Relaxed structures: P42/mnm CrO2(100) on P6/mmm BaAg5(10-10)

2 cells of CrO2(100) on 1 of BaAg5(10-10), with [010] along [0001]; the film is strained by +3.0% and −0.1% in the plane and −1.7% along its normal. The learned potential PET-MAD placed the film on the substrate, for up to three pairs of terminations. DFT then relaxed up to 6 Å on each side of the interface, with the rest of the substrate held and the rest of the film rigid, and the same atoms of each slab alone.

The interface (15 Ag, 3 Ba, 12 Cr and 24 O atoms), relaxed in r2SCAN+rVV10:
54
Lattice="4.5406 0 0 0 5.8249 0 0 0 40.96" pbc="T T F"
Ag 4.536 0.002 6.676
Ag 2.267 1.421 7.425
Ag 2.267 4.408 7.424
Ag 4.536 2.915 8.021
Ba 4.534 0 9.866
Ag 2.269 2.914 9.859
Ag 0 2.913 11.53
Ag 2.27 1.456 12.371
Ag 2.27 4.369 12.371
Ag 0 0 13.212
Ag 2.27 0 14.893
Ba 0 2.913 14.893
Ag 4.522 5.823 16.688
Ag 2.245 1.445 17.368
Ag 2.245 4.376 17.369
Ag 4.499 2.91 18.136
Ag 2.217 2.908 19.705
Ba 0.011 5.818 20.502
O 1.954 1.38 21.445
O 1.944 4.42 21.449
Cr 2.471 2.902 22.669
Cr 2.422 5.815 22.788
O 3.472 4.39 23.349
O 3.473 1.415 23.351
O 1.1 2.902 23.858
O 1.091 5.814 23.893
Cr 0.236 1.457 24.837
Cr 0.235 4.347 24.836
O 3.871 2.902 25.623
O 3.884 5.814 25.632
O 1.623 1.448 26.083
O 1.623 4.356 26.083
Cr 2.486 2.902 26.974
Cr 2.492 5.814 26.97
O 3.385 1.446 27.803
O 3.385 4.358 27.803
O 1.115 2.902 28.259
O 1.115 5.814 28.259
Cr 0.218 1.446 29.114
Cr 0.218 4.358 29.114
O 3.863 2.902 29.97
O 3.863 5.814 29.97
O 1.592 1.446 30.426
O 1.592 4.358 30.426
Cr 2.489 2.902 31.281
Cr 2.489 5.814 31.281
O 3.385 1.446 32.136
O 3.385 4.358 32.136
O 1.115 2.902 32.593
O 1.115 5.814 32.593
Cr 0.218 1.446 33.448
Cr 0.218 4.358 33.448
O 3.863 2.902 34.303
O 3.863 5.814 34.303

The slab of P6/mmm BaAg5(10-10) alone (15 Ag and 3 Ba atoms), relaxed in r2SCAN+rVV10:
18
Lattice="4.5406 0 0 0 5.8249 0 0 0 26.88" pbc="T T F"
Ag 4.536 0.002 6.778
Ag 2.267 1.421 7.527
Ag 2.267 4.408 7.526
Ag 4.536 2.915 8.123
Ba 4.534 0 9.968
Ag 2.269 2.914 9.961
Ag 0 2.913 11.632
Ag 2.27 1.456 12.473
Ag 2.27 4.369 12.473
Ag 0 0 13.314
Ag 2.27 0 14.995
Ba 0 2.913 14.995
Ag 0.001 5.824 16.715
Ag 2.271 1.433 17.543
Ag 2.271 4.388 17.542
Ag 0.001 2.91 18.317
Ag 2.271 2.912 19.968
Ba 0.003 5.821 20.157

The strained slab of P42/mnm CrO2(100) alone (12 Cr and 24 O atoms), relaxed in r2SCAN+rVV10:
36
Lattice="4.5406 0 0 0 5.8249 0 0 0 25.6" pbc="T T F"
O 1.759 1.438 6.498
O 1.759 4.35 6.498
Cr 2.256 2.894 7.451
Cr 2.256 5.807 7.451
O 3.358 1.431 8.175
O 3.358 4.344 8.176
O 1.001 2.893 8.685
O 1.001 5.805 8.685
Cr 0.074 1.435 9.583
Cr 0.074 4.348 9.583
O 3.736 2.892 10.4
O 3.736 5.804 10.4
O 1.472 1.437 10.856
O 1.472 4.349 10.856
Cr 2.338 2.895 11.735
Cr 2.338 5.807 11.735
O 3.235 1.436 12.572
O 3.235 4.349 12.572
O 0.965 2.893 13.028
O 0.965 5.805 13.028
Cr 0.069 1.436 13.883
Cr 0.069 4.349 13.883
O 3.713 2.893 14.739
O 3.713 5.805 14.739
O 1.443 1.436 15.195
O 1.443 4.349 15.195
Cr 2.339 2.893 16.05
Cr 2.339 5.805 16.05
O 3.235 1.436 16.906
O 3.235 4.349 16.906
O 0.965 2.893 17.362
O 0.965 5.805 17.362
Cr 0.069 1.436 18.217
Cr 0.069 4.349 18.217
O 3.713 2.893 19.073
O 3.713 5.805 19.073

The interface (15 Ag, 3 Ba, 12 Cr and 24 O atoms), relaxed in r2SCAN+rVV10:
54
Lattice="4.5406 0 0 0 5.8249 0 0 0 40.32" pbc="T T F"
Ba 0.004 2.912 6.51
Ag 2.266 5.824 6.669
Ag 4.537 0.003 8.33
Ag 2.268 1.476 9.101
Ag 2.268 4.35 9.105
Ag 4.538 2.913 9.912
Ba 0 0 11.62
Ag 2.27 2.913 11.62
Ag 0 2.913 13.301
Ag 2.27 1.456 14.142
Ag 2.27 4.369 14.142
Ag 0 0 14.983
Ag 2.266 0 16.672
Ba 0.059 2.913 16.731
Ag 4.523 0 18.416
Ag 2.257 1.483 19.087
Ag 2.256 4.342 19.086
Ag 4.334 2.913 20.109
O 1.305 1.482 21.168
O 1.305 4.341 21.168
Cr 1.906 2.912 22.326
Cr 1.867 5.824 22.276
O 2.884 1.452 22.997
O 2.884 4.372 22.997
O 0.566 2.912 23.466
O 0.549 5.824 23.461
Cr 4.224 1.453 24.404
Cr 4.224 4.37 24.404
O 3.342 2.912 25.22
O 3.345 5.824 25.223
O 1.081 1.455 25.655
O 1.081 4.369 25.655
Cr 1.946 2.912 26.543
Cr 1.944 5.824 26.547
O 2.839 1.455 27.38
O 2.839 4.368 27.38
O 0.569 2.912 27.837
O 0.569 5.824 27.837
Cr 4.213 1.455 28.692
Cr 4.213 4.368 28.692
O 3.317 2.912 29.547
O 3.317 5.824 29.547
O 1.046 1.455 30.004
O 1.046 4.368 30.004
Cr 1.943 2.912 30.859
Cr 1.943 5.824 30.859
O 2.839 1.455 31.714
O 2.839 4.368 31.714
O 0.569 2.912 32.17
O 0.569 5.824 32.17
Cr 4.213 1.455 33.026
Cr 4.213 4.368 33.026
O 3.317 2.912 33.881
O 3.317 5.824 33.881

The slab of P6/mmm BaAg5(10-10) alone (15 Ag and 3 Ba atoms), relaxed in r2SCAN+rVV10:
18
Lattice="4.5406 0 0 0 5.8249 0 0 0 26.88" pbc="T T F"
Ba 0.004 2.912 6.777
Ag 2.266 5.824 6.936
Ag 4.537 0.003 8.597
Ag 2.268 1.476 9.368
Ag 2.268 4.35 9.372
Ag 4.538 2.913 10.179
Ba 0 0 11.887
Ag 2.27 2.913 11.887
Ag 0 2.913 13.568
Ag 2.27 1.456 14.409
Ag 2.27 4.369 14.409
Ag 0 0 15.25
Ag 2.271 0 16.941
Ba 0 2.912 16.955
Ag 0.001 -0.001 18.82
Ag 2.272 1.495 19.378
Ag 2.272 4.329 19.378
Ag 0.001 2.912 20.124
